Relaxed point defects in NaAu6Ga4 (P-6m2)

Each is one defect in a periodic cell, named by the atoms that it adds and removes. Nearby atoms may have rearranged, and its site needn't be the most stable one. Unless it was free, the lattice is the bulk crystal's, which may come from another functional.

One Ga vacancy (Au36Ga23Na6), relaxed in r2SCAN:
65
Lattice="7.5031 0 -8.3173 -3.7516 6.4979 -8.3173 3.7516 6.4979 8.3173" pbc="T T T"
Na 3.724 6.482 -12.476
Au 3.782 9.065 -10.69
Ga 3.796 4.05 -10.393
Ga 1.666 7.68 -10.443
Ga 5.875 7.685 -10.401
Au 1.54 5.156 -10.307
Au 6.013 5.198 -9.831
Au 1.597 9.419 -8.398
Au 6.051 9.669 -8.398
Au 5.016 2.896 -8.317
Na 3.641 6.562 -8.317
Au 0.145 6.903 -8.237
Ga 0 4.332 -8.113
Au 7.508 2.609 -6.804
Au 6.008 5.19 -6.804
Au 3.808 9.084 -6.327
Au 5.235 11.752 -6.327
Ga 5.405 1.263 -6.241
Ga 3.785 4.065 -6.234
Ga -1.662 7.743 -6.234
Ga 1.685 7.713 -6.191
Ga 5.894 7.684 -6.241
Ga 7.484 10.599 -6.191
Au -1.513 5.241 -5.944
Au 1.543 5.188 -5.944
Ga 7.503 4.332 -4.638
Au 3.752 0.465 -4.159
Au 5.217 2.997 -4.22
Na 3.752 6.53 -4.159
Au 7.49 6.979 -4.22
Au -1.452 9.518 -4.22
Au 1.473 9.514 -4.159
Au 6.03 9.514 -4.159
Ga 3.752 10.83 -4.159
Au 2.286 2.997 -4.097
Au 0.013 6.979 -4.097
Au 8.955 9.518 -4.097
Ga 0 4.332 -3.679
Au 5.96 5.188 -2.373
Au 9.016 5.241 -2.373
Ga 2.098 1.263 -2.076
Ga 3.718 4.065 -2.084
Ga 1.609 7.684 -2.076
Ga 5.818 7.713 -2.126
Ga 9.165 7.743 -2.084
Ga 0.019 10.599 -2.126
Au 3.695 9.084 -1.99
Au 2.268 11.752 -1.99
Au -0.005 2.609 -1.514
Au 1.495 5.19 -1.514
Ga 7.503 4.332 -0.205
Au 7.358 6.903 -0.08
Au 2.487 2.896 0
Na 3.862 6.562 0
Au 0 7.204 0
Na 0 12.869 0
Au 5.906 9.419 0.08
Au 1.452 9.669 0.08
Au 1.49 5.198 1.514
Au 5.963 5.156 1.99
Ga 3.707 4.05 2.076
Ga 1.628 7.685 2.084
Ga 5.837 7.68 2.126
Au 3.721 9.065 2.373
Na 3.779 6.482 4.159
